Relaxed surfaces of Hf5N4Hg4 (P63/mmc)

Miller indices refer to the conventional cell with roughly a = 3.2 Å, c = 46.2 Å. A slab's termination, or an adsorbate's site, needn't be the most stable one. Unless it was free, the lattice is the bulk crystal's, which may come from another functional.

A (0001) slab (10 Hf, 8 Hg and 8 N atoms), relaxed in r2SCAN with the first 22 atoms held:
26
Lattice="3.2046 0 0 -1.6023 2.7752 0 0 0 57.86" pbc="T T F"
Hf 1.602 0.925 12.352
N 0 0 13.668
Hf 0 1.85 14.931
N 1.602 0.925 16.198
Hf 0 0 17.595
N 1.602 0.925 18.991
Hf 0 1.85 20.258
N 0 0 21.521
Hf 1.602 0.925 22.837
Hg 0 1.85 25.216
Hg 1.602 0.925 27.689
Hg 0 1.85 30.171
Hg 1.602 0.925 32.644
Hf 0 1.85 35.023
N 0 0 36.339
Hf 1.602 0.925 37.602
N 0 1.85 38.869
Hf 0 0 40.265
N 0 1.85 41.662
Hf 1.602 0.925 42.929
N 0 0 44.192
Hf 0 1.85 45.508
Hg 1.602 0.925 7.201
Hg 0 1.85 9.969
Hg 1.602 0.925 47.891
Hg 0 1.85 50.659
